Relaxed structures from a DFT study of Zn at the Σ13 (431)[-111] symmetric tilt grain boundary in bcc Mo

They can include metastable forms and reference structures, such as a clean host or a free molecule. Learned potentials proposed many of the starting structures, and made any amorphous part.

A periodic cell (Mo159Zn), relaxed in r2SCAN with the first 24 atoms held:
160
Lattice="10.9146 0 0 -4.5478 9.2756 0 0 0 25.2111" pbc="T T T"
Mo 1.447 1.663 0.618
Mo 4.175 1.663 0.618
Mo 6.904 1.663 0.618
Mo 9.633 1.663 0.618
Mo -2.049 4.208 0.898
Mo 0.68 4.208 0.898
Mo 3.409 4.208 0.898
Mo 6.138 4.208 0.898
Mo -2.865 6.838 1.715
Mo -0.137 6.838 1.715
Mo 2.592 6.838 1.715
Mo 5.321 6.838 1.715
Mo -0.591 2.2 23.496
Mo 2.138 2.2 23.496
Mo 4.866 2.2 23.496
Mo 7.595 2.2 23.496
Mo -4.323 8.845 24.313
Mo -1.594 8.845 24.313
Mo 1.135 8.845 24.313
Mo 3.864 8.845 24.313
Mo -0.827 6.301 24.593
Mo 1.902 6.301 24.593
Mo 4.63 6.301 24.593
Mo 7.359 6.301 24.593
Mo -3.891 9.244 2.333
Mo -1.161 9.244 2.335
Mo 1.567 9.244 2.335
Mo 4.296 9.244 2.33
Mo -0.264 2.52 2.946
Mo 2.466 2.52 2.945
Mo 5.194 2.519 2.946
Mo 7.924 2.519 2.949
Mo -1.116 4.983 3.458
Mo 1.611 4.979 3.461
Mo 4.339 4.978 3.455
Mo 7.068 4.977 3.46
Mo -2.048 7.482 4.163
Mo 0.678 7.485 4.167
Mo 3.412 7.48 4.154
Mo 6.13 7.485 4.168
Mo 1.587 0.713 4.777
Mo 4.313 0.712 4.776
Mo 7.044 0.712 4.773
Mo 9.771 0.712 4.778
Mo 0.66 3.213 5.379
Mo 3.399 3.207 5.389
Mo 6.116 3.217 5.38
Mo 8.849 3.215 5.38
Mo -0.221 5.697 5.972
Mo 2.514 5.695 5.964
Mo 5.24 5.703 5.968
Mo 7.97 5.698 5.971
Mo -3.873 8.214 6.635
Mo -1.155 8.215 6.64
Mo 1.58 8.206 6.611
Mo 4.292 8.22 6.656
Mo -0.208 1.425 7.232
Mo 2.515 1.43 7.232
Mo 7.97 1.433 7.228
Mo 5.27 1.399 7.261
Mo -1.133 3.935 7.835
Mo 1.59 3.925 7.832
Mo 4.324 3.929 7.836
Mo 7.044 3.935 7.837
Mo -2.053 6.432 8.448
Mo 3.41 6.412 8.434
Mo 6.14 6.437 8.444
Mo 0.703 6.464 8.446
Mo 5.238 8.941 9.143
Mo -2.974 8.94 9.153
Mo -0.265 8.931 9.157
Zn 2.504 8.917 9.2
Mo 0.718 2.123 9.667
Mo 3.437 2.123 9.663
Mo 8.872 2.087 9.655
Mo 6.16 2.151 9.674
Mo -0.216 4.659 10.269
Mo 2.521 4.667 10.278
Mo 5.242 4.681 10.288
Mo 7.973 4.676 10.278
Mo 4.17 7.142 10.845
Mo 1.45 7.039 10.914
Mo -1.25 7.071 10.891
Mo 6.944 7.078 10.886
Mo 5.267 0.416 11.642
Mo -0.213 0.438 11.721
Mo 2.498 0.425 11.715
Mo 8.002 0.461 11.776
Mo -1.005 2.974 11.98
Mo 1.729 2.972 11.989
Mo 4.454 2.971 11.99
Mo 7.181 2.986 11.99
Mo -3.291 7.594 13.221
Mo -0.562 7.602 13.22
Mo 2.163 7.597 13.222
Mo 4.889 7.579 13.206
Mo 0.212 5.064 13.495
Mo 2.937 5.057 13.51
Mo 5.662 5.054 13.513
Mo 8.4 5.059 13.509
Mo 1.023 2.427 14.315
Mo 3.758 2.427 14.319
Mo 6.488 2.431 14.318
Mo 9.214 2.431 14.311
Mo 2.048 0.02 14.928
Mo 4.782 0.023 14.923
Mo 7.512 0.023 14.931
Mo 10.23 0.013 14.914
Mo -1.573 6.748 15.546
Mo 3.882 6.748 15.544
Mo 6.611 6.749 15.547
Mo 1.155 6.751 15.547
Mo -0.715 4.29 16.063
Mo 2.01 4.289 16.056
Mo 4.74 4.288 16.062
Mo 7.472 4.288 16.059
Mo 0.212 1.784 16.759
Mo 2.941 1.784 16.761
Mo 5.671 1.785 16.763
Mo 8.4 1.783 16.76
Mo -3.422 8.56 17.374
Mo -0.69 8.559 17.375
Mo 2.037 8.558 17.378
Mo 4.767 8.559 17.375
Mo -2.497 6.057 17.98
Mo 0.233 6.054 17.981
Mo 2.961 6.055 17.98
Mo 5.69 6.055 17.979
Mo -1.615 3.568 18.571
Mo 1.114 3.567 18.571
Mo 3.841 3.568 18.571
Mo 6.571 3.568 18.572
Mo 2.048 1.056 19.24
Mo 4.776 1.057 19.241
Mo 7.506 1.056 19.241
Mo 10.234 1.057 19.241
Mo -1.62 7.846 19.831
Mo 1.109 7.846 19.832
Mo 3.838 7.845 19.832
Mo 6.566 7.846 19.832
Mo -0.696 5.343 20.433
Mo 2.032 5.343 20.435
Mo 4.761 5.343 20.434
Mo 7.489 5.343 20.434
Mo 0.22 2.84 21.049
Mo 5.677 2.84 21.05
Mo 2.948 2.84 21.051
Mo 8.406 2.841 21.05
Mo 1.15 0.336 21.756
Mo 3.879 0.336 21.755
Mo 6.608 0.336 21.755
Mo 9.336 0.336 21.755
Mo -2.541 7.154 22.267
Mo 0.187 7.154 22.266
Mo 2.916 7.153 22.267
Mo 5.644 7.154 22.266
Mo -1.62 4.604 22.88
Mo 1.108 4.607 22.88
Mo 3.838 4.605 22.88
Mo 6.567 4.605 22.88

A slab (Mo159Zn), relaxed in r2SCAN with the first 24 atoms held:
160
Lattice="10.9146 0 0 -4.5478 9.2756 0 0 0 36.94" pbc="T T F"
Mo -0.585 2.224 16.757
Mo 2.144 2.224 16.757
Mo 4.873 2.224 16.757
Mo 7.601 2.224 16.757
Mo -4.319 8.871 17.565
Mo -1.59 8.871 17.565
Mo 1.139 8.871 17.565
Mo 3.868 8.871 17.565
Mo -0.819 6.332 17.856
Mo 1.911 6.332 17.856
Mo 4.639 6.332 17.856
Mo 7.368 6.332 17.856
Mo 1.452 1.682 19.084
Mo 4.18 1.682 19.084
Mo 6.909 1.682 19.084
Mo 9.638 1.682 19.084
Mo -2.052 4.222 19.363
Mo 0.677 4.222 19.363
Mo 3.405 4.222 19.363
Mo 6.134 4.222 19.363
Mo -2.862 6.845 20.187
Mo -0.134 6.845 20.187
Mo 2.595 6.845 20.187
Mo 5.324 6.845 20.187
Mo -3.421 7.45 6.495
Mo -0.693 7.45 6.495
Mo 2.036 7.45 6.495
Mo 4.765 7.45 6.495
Mo 0.18 5.031 7.018
Mo 2.909 5.031 7.018
Mo 5.637 5.031 7.018
Mo 8.366 5.031 7.018
Mo 1.142 2.529 7.619
Mo 3.871 2.529 7.619
Mo 6.599 2.529 7.619
Mo 9.328 2.529 7.619
Mo 2.034 0.054 8.11
Mo 4.763 0.054 8.11
Mo 7.491 0.054 8.11
Mo 10.22 0.054 8.11
Mo -1.567 6.815 8.77
Mo 1.162 6.815 8.77
Mo 3.891 6.815 8.77
Mo 6.619 6.815 8.77
Mo -0.68 4.313 9.372
Mo 2.049 4.313 9.373
Mo 4.778 4.313 9.373
Mo 7.507 4.313 9.372
Mo 0.264 1.814 9.999
Mo 2.992 1.813 9.999
Mo 5.721 1.814 9.999
Mo 8.45 1.813 9.999
Mo -3.394 8.611 10.602
Mo -0.666 8.611 10.602
Mo 2.063 8.611 10.602
Mo 4.792 8.611 10.602
Mo -2.492 6.098 11.257
Mo 0.237 6.098 11.257
Mo 2.966 6.098 11.257
Mo 5.694 6.098 11.257
Mo -1.597 3.589 11.85
Mo 1.131 3.588 11.85
Mo 3.86 3.589 11.85
Mo 6.589 3.588 11.85
Mo 2.064 1.084 12.498
Mo 4.792 1.084 12.499
Mo 7.521 1.084 12.499
Mo 10.249 1.084 12.498
Mo -1.613 7.887 13.09
Mo 1.115 7.887 13.09
Mo 3.844 7.887 13.09
Mo 6.573 7.887 13.09
Mo -0.674 5.38 13.701
Mo 2.055 5.38 13.701
Mo 4.783 5.38 13.701
Mo 7.512 5.38 13.701
Mo 0.237 2.874 14.312
Mo 2.966 2.874 14.312
Mo 5.694 2.874 14.312
Mo 8.423 2.874 14.312
Mo 1.164 0.37 15.008
Mo 3.893 0.369 15.008
Mo 6.621 0.369 15.008
Mo 9.35 0.369 15.008
Mo -2.529 7.183 15.522
Mo 0.2 7.183 15.522
Mo 2.928 7.183 15.522
Mo 5.657 7.183 15.521
Mo -1.609 4.632 16.148
Mo 1.12 4.633 16.149
Mo 3.849 4.632 16.149
Mo 6.577 4.632 16.148
Mo -3.888 9.255 20.789
Mo -1.164 9.258 20.798
Mo 1.567 9.255 20.793
Mo 4.296 9.258 20.8
Mo -0.263 2.534 21.413
Mo 2.465 2.532 21.416
Mo 5.193 2.533 21.415
Mo 7.921 2.533 21.414
Mo -1.116 4.99 21.931
Mo 1.613 4.992 21.932
Mo 4.34 4.993 21.933
Mo 7.069 4.99 21.933
Mo -2.046 7.497 22.629
Mo 0.685 7.495 22.63
Mo 3.41 7.493 22.625
Mo 6.143 7.495 22.627
Mo 1.583 0.73 23.246
Mo 4.319 0.726 23.24
Mo 7.043 0.728 23.239
Mo 9.773 0.721 23.229
Mo 3.382 3.232 23.848
Mo 6.107 3.233 23.846
Mo 8.842 3.227 23.85
Mo 0.654 3.232 23.853
Mo -0.221 5.705 24.441
Mo 5.235 5.706 24.443
Mo 7.963 5.705 24.441
Mo 2.507 5.705 24.45
Mo -3.877 8.21 25.093
Mo -1.149 8.208 25.086
Mo 1.58 8.204 25.09
Mo 4.314 8.22 25.089
Mo -0.221 1.449 25.703
Mo 2.505 1.442 25.682
Mo 5.222 1.448 25.693
Mo 7.959 1.443 25.677
Mo -1.136 3.962 26.328
Mo 1.605 3.957 26.335
Mo 4.325 3.951 26.338
Mo 7.055 3.96 26.329
Mo -2.013 6.431 26.949
Mo 0.7 6.436 26.944
Mo 3.44 6.432 26.943
Mo 6.16 6.436 26.944
Mo -2.951 8.923 27.571
Mo -0.235 8.937 27.558
Mo 2.497 8.93 27.562
Mo 5.222 8.931 27.569
Mo 0.671 2.146 28.116
Mo 3.385 2.163 28.207
Mo 6.159 2.162 28.159
Mo 8.857 2.159 28.165
Mo -0.213 4.614 28.819
Mo 2.502 4.714 28.801
Mo 5.208 4.662 28.838
Mo 7.936 4.684 28.82
Mo 7.024 7.148 29.316
Mo -1.147 7.152 29.325
Mo 1.576 7.152 29.307
Mo 4.334 7.17 29.329
Mo 2.49 0.313 29.907
Mo 5.183 0.384 29.919
Mo 7.891 0.383 29.921
Mo 10.688 0.435 29.898
Mo -1.248 2.821 30.419
Mo 4.349 2.775 30.437
Mo 7.033 2.793 30.447
Zn 1.546 2.819 30.547

A slab (Mo160Zn), relaxed in r2SCAN with the first 24 atoms held:
161
Lattice="10.9146 0 0 -4.5478 9.2756 0 0 0 36.94" pbc="T T F"
Mo -0.585 2.224 16.757
Mo 2.144 2.224 16.757
Mo 4.873 2.224 16.757
Mo 7.601 2.224 16.757
Mo -4.319 8.871 17.565
Mo -1.59 8.871 17.565
Mo 1.139 8.871 17.565
Mo 3.868 8.871 17.565
Mo -0.819 6.332 17.856
Mo 1.911 6.332 17.856
Mo 4.639 6.332 17.856
Mo 7.368 6.332 17.856
Mo 1.452 1.682 19.084
Mo 4.18 1.682 19.084
Mo 6.909 1.682 19.084
Mo 9.638 1.682 19.084
Mo -2.052 4.222 19.363
Mo 0.677 4.222 19.363
Mo 3.405 4.222 19.363
Mo 6.134 4.222 19.363
Mo -2.862 6.845 20.187
Mo -0.134 6.845 20.187
Mo 2.595 6.845 20.187
Mo 5.324 6.845 20.187
Mo -3.421 7.45 6.495
Mo -0.693 7.45 6.495
Mo 2.036 7.45 6.495
Mo 4.764 7.45 6.495
Mo 0.18 5.03 7.017
Mo 2.909 5.03 7.017
Mo 5.637 5.03 7.017
Mo 8.366 5.03 7.017
Mo 1.142 2.528 7.618
Mo 3.87 2.528 7.618
Mo 6.599 2.528 7.618
Mo 9.328 2.528 7.618
Mo 2.034 0.053 8.11
Mo 4.762 0.053 8.11
Mo 7.491 0.053 8.11
Mo 10.22 0.053 8.11
Mo -1.567 6.814 8.769
Mo 1.162 6.814 8.769
Mo 3.89 6.814 8.769
Mo 6.619 6.814 8.769
Mo -0.68 4.312 9.372
Mo 2.049 4.312 9.372
Mo 4.778 4.312 9.372
Mo 7.506 4.312 9.372
Mo 0.264 1.813 9.998
Mo 2.992 1.813 9.998
Mo 5.721 1.813 9.998
Mo 8.45 1.813 9.998
Mo -3.395 8.61 10.602
Mo -0.666 8.61 10.602
Mo 2.063 8.61 10.602
Mo 4.791 8.61 10.602
Mo -2.492 6.098 11.256
Mo 0.237 6.098 11.256
Mo 2.965 6.098 11.256
Mo 5.694 6.098 11.256
Mo -1.597 3.588 11.849
Mo 1.131 3.588 11.849
Mo 3.86 3.588 11.849
Mo 6.589 3.588 11.849
Mo 2.063 1.084 12.498
Mo 4.792 1.084 12.498
Mo 7.521 1.084 12.498
Mo 10.249 1.084 12.498
Mo -1.613 7.887 13.09
Mo 1.115 7.887 13.09
Mo 3.844 7.887 13.09
Mo 6.572 7.887 13.09
Mo -0.674 5.38 13.701
Mo 2.054 5.38 13.7
Mo 4.783 5.38 13.701
Mo 7.512 5.38 13.701
Mo 0.237 2.874 14.312
Mo 2.966 2.874 14.312
Mo 5.694 2.874 14.312
Mo 8.423 2.874 14.312
Mo 1.164 0.369 15.008
Mo 3.892 0.369 15.008
Mo 6.621 0.369 15.008
Mo 9.35 0.369 15.008
Mo -2.529 7.183 15.521
Mo 0.199 7.183 15.521
Mo 2.928 7.183 15.521
Mo 5.657 7.183 15.521
Mo -1.609 4.632 16.149
Mo 1.12 4.632 16.149
Mo 3.848 4.631 16.148
Mo 6.577 4.632 16.149
Mo -3.889 9.255 20.793
Mo -1.16 9.256 20.793
Mo 1.568 9.256 20.795
Mo 4.297 9.255 20.791
Mo -0.262 2.532 21.414
Mo 2.468 2.532 21.417
Mo 5.196 2.533 21.415
Mo 7.924 2.532 21.415
Mo -1.115 4.991 21.931
Mo 1.613 4.992 21.932
Mo 4.343 4.992 21.93
Mo 7.071 4.992 21.929
Mo -2.042 7.497 22.63
Mo 0.686 7.496 22.629
Mo 3.414 7.498 22.629
Mo 6.144 7.497 22.629
Mo 1.593 0.728 23.239
Mo 4.322 0.727 23.24
Mo 7.049 0.726 23.234
Mo 9.777 0.729 23.238
Mo 0.658 3.235 23.849
Mo 3.385 3.233 23.846
Mo 8.841 3.235 23.846
Mo 6.111 3.233 23.851
Mo -0.216 5.707 24.442
Mo 2.515 5.706 24.443
Mo 5.24 5.707 24.441
Mo 7.969 5.708 24.441
Mo -3.878 8.212 25.088
Mo -1.148 8.21 25.092
Mo 1.581 8.21 25.095
Mo 4.312 8.213 25.09
Mo -0.218 1.446 25.684
Mo 2.507 1.445 25.684
Mo 5.232 1.447 25.683
Mo 7.963 1.446 25.691
Mo -1.132 3.951 26.326
Mo 1.612 3.956 26.328
Mo 4.323 3.96 26.346
Mo 7.051 3.96 26.339
Mo -2.024 6.444 26.931
Mo 0.716 6.436 26.939
Mo 3.443 6.442 26.946
Mo 6.167 6.441 26.938
Mo -2.952 8.929 27.572
Mo -0.227 8.934 27.577
Mo 2.503 8.944 27.563
Mo 5.234 8.938 27.57
Mo 8.876 2.148 28.161
Mo 0.707 2.155 28.175
Mo 3.434 2.159 28.173
Mo 6.158 2.159 28.174
Mo -0.285 4.648 28.753
Mo 5.208 4.679 28.832
Mo 7.918 4.669 28.812
Mo 2.495 4.681 28.876
Mo 1.605 7.164 29.346
Mo 4.326 7.156 29.329
Mo 7.051 7.152 29.319
Mo -1.122 7.135 29.361
Mo 2.461 0.343 29.93
Mo 5.171 0.379 29.935
Mo 7.931 0.392 29.913
Mo 10.641 0.404 29.935
Mo 7.057 2.813 30.438
Mo 1.593 2.788 30.476
Mo 4.289 2.789 30.453
Mo -1.119 2.872 30.464
Zn 0.664 5.286 31.061

A slab (Mo159Zn), relaxed in r2SCAN with the first 24 atoms held:
160
Lattice="10.9146 0 0 -4.5478 9.2756 0 0 0 36.94" pbc="T T F"
Mo -0.585 2.224 16.757
Mo 2.144 2.224 16.757
Mo 4.873 2.224 16.757
Mo 7.601 2.224 16.757
Mo -4.319 8.871 17.565
Mo -1.59 8.871 17.565
Mo 1.139 8.871 17.565
Mo 3.868 8.871 17.565
Mo -0.819 6.332 17.856
Mo 1.911 6.332 17.856
Mo 4.639 6.332 17.856
Mo 7.368 6.332 17.856
Mo 1.452 1.682 19.084
Mo 4.18 1.682 19.084
Mo 6.909 1.682 19.084
Mo 9.638 1.682 19.084
Mo -2.052 4.222 19.363
Mo 0.677 4.222 19.363
Mo 3.405 4.222 19.363
Mo 6.134 4.222 19.363
Mo -2.862 6.845 20.187
Mo -0.134 6.845 20.187
Mo 2.595 6.845 20.187
Mo 5.324 6.845 20.187
Mo -3.422 7.448 6.495
Mo -0.694 7.448 6.495
Mo 2.035 7.448 6.495
Mo 4.763 7.448 6.495
Mo 0.179 5.028 7.018
Mo 2.908 5.028 7.018
Mo 5.636 5.028 7.018
Mo 8.365 5.028 7.018
Mo 1.141 2.526 7.619
Mo 3.869 2.526 7.618
Mo 6.598 2.526 7.619
Mo 9.327 2.526 7.618
Mo 2.033 0.051 8.11
Mo 4.761 0.051 8.11
Mo 7.49 0.051 8.11
Mo 10.219 0.051 8.11
Mo -1.568 6.813 8.77
Mo 1.161 6.813 8.77
Mo 3.89 6.813 8.77
Mo 6.618 6.813 8.77
Mo -0.68 4.311 9.373
Mo 2.048 4.311 9.373
Mo 4.777 4.311 9.373
Mo 7.505 4.311 9.373
Mo 0.263 1.811 9.999
Mo 2.991 1.812 9.999
Mo 5.72 1.812 9.999
Mo 8.449 1.812 9.999
Mo -3.395 8.609 10.602
Mo -0.667 8.609 10.602
Mo 2.062 8.609 10.602
Mo 4.79 8.609 10.602
Mo -2.493 6.097 11.257
Mo 0.236 6.097 11.257
Mo 2.965 6.097 11.257
Mo 5.693 6.097 11.257
Mo -1.598 3.587 11.849
Mo 1.131 3.587 11.85
Mo 3.859 3.587 11.849
Mo 6.588 3.587 11.85
Mo 2.063 1.083 12.499
Mo 4.791 1.083 12.498
Mo 7.52 1.083 12.499
Mo 10.249 1.083 12.498
Mo -1.614 7.886 13.091
Mo 1.115 7.886 13.09
Mo 3.844 7.886 13.09
Mo 6.572 7.886 13.09
Mo -0.675 5.379 13.701
Mo 2.054 5.379 13.701
Mo 4.783 5.379 13.701
Mo 7.512 5.379 13.701
Mo 0.236 2.874 14.312
Mo 2.965 2.873 14.312
Mo 5.694 2.874 14.312
Mo 8.423 2.873 14.312
Mo 1.163 0.369 15.008
Mo 3.893 0.369 15.007
Mo 6.621 0.369 15.008
Mo 9.349 0.368 15.008
Mo -2.53 7.183 15.521
Mo 0.2 7.182 15.522
Mo 2.928 7.182 15.521
Mo 5.657 7.183 15.522
Mo -1.61 4.633 16.149
Mo 1.12 4.631 16.15
Mo 6.577 4.63 16.149
Mo 3.849 4.633 16.151
Mo -3.889 9.255 20.789
Mo -1.161 9.253 20.793
Mo 1.568 9.255 20.789
Mo 4.296 9.255 20.791
Mo -0.262 2.53 21.416
Mo 2.466 2.53 21.416
Mo 5.195 2.532 21.417
Mo 7.924 2.531 21.419
Mo -1.115 4.99 21.931
Mo 1.615 4.99 21.931
Mo 4.342 4.989 21.93
Mo 7.073 4.989 21.927
Mo -2.049 7.498 22.635
Mo 0.69 7.494 22.629
Mo 3.413 7.497 22.628
Mo 6.14 7.492 22.623
Mo 1.592 0.725 23.242
Mo 4.323 0.726 23.237
Mo 7.051 0.726 23.236
Mo 9.782 0.723 23.24
Mo 0.656 3.233 23.847
Mo 8.839 3.234 23.849
Mo 3.383 3.23 23.853
Mo 6.108 3.235 23.852
Mo -0.215 5.704 24.435
Mo 2.519 5.7 24.445
Mo 5.246 5.713 24.438
Mo 7.968 5.706 24.443
Mo -3.875 8.214 25.107
Mo -1.141 8.207 25.081
Mo 1.579 8.213 25.095
Mo 4.314 8.208 25.093
Mo -0.227 1.446 25.679
Mo 2.505 1.443 25.673
Mo 5.234 1.443 25.681
Mo 7.962 1.448 25.678
Mo -1.126 3.951 26.336
Mo 1.6 3.959 26.334
Mo 4.331 3.953 26.349
Mo 7.054 3.959 26.339
Mo -2.009 6.429 26.938
Mo 0.715 6.438 26.929
Mo 3.452 6.434 26.942
Mo 6.162 6.431 26.95
Mo -2.962 8.919 27.521
Mo -0.255 8.938 27.581
Mo 2.506 8.934 27.557
Mo 5.222 8.949 27.579
Mo 0.728 2.134 28.182
Mo 6.16 2.146 28.168
Mo 3.427 2.156 28.157
Mo 8.883 2.175 28.163
Mo -0.241 4.67 28.813
Mo 2.465 4.68 28.838
Mo 5.209 4.674 28.848
Mo 7.925 4.686 28.826
Mo -1.128 7.127 29.293
Mo 1.59 7.158 29.318
Mo 4.324 7.161 29.317
Mo 7.073 7.178 29.312
Mo 5.235 0.328 29.893
Mo 7.917 0.383 29.94
Mo 10.607 0.433 29.911
Zn 2.458 0.309 30.103
Mo 4.245 2.734 30.407
Mo -1.166 2.833 30.446
Mo 7.044 2.776 30.435
Mo 1.525 2.885 30.423
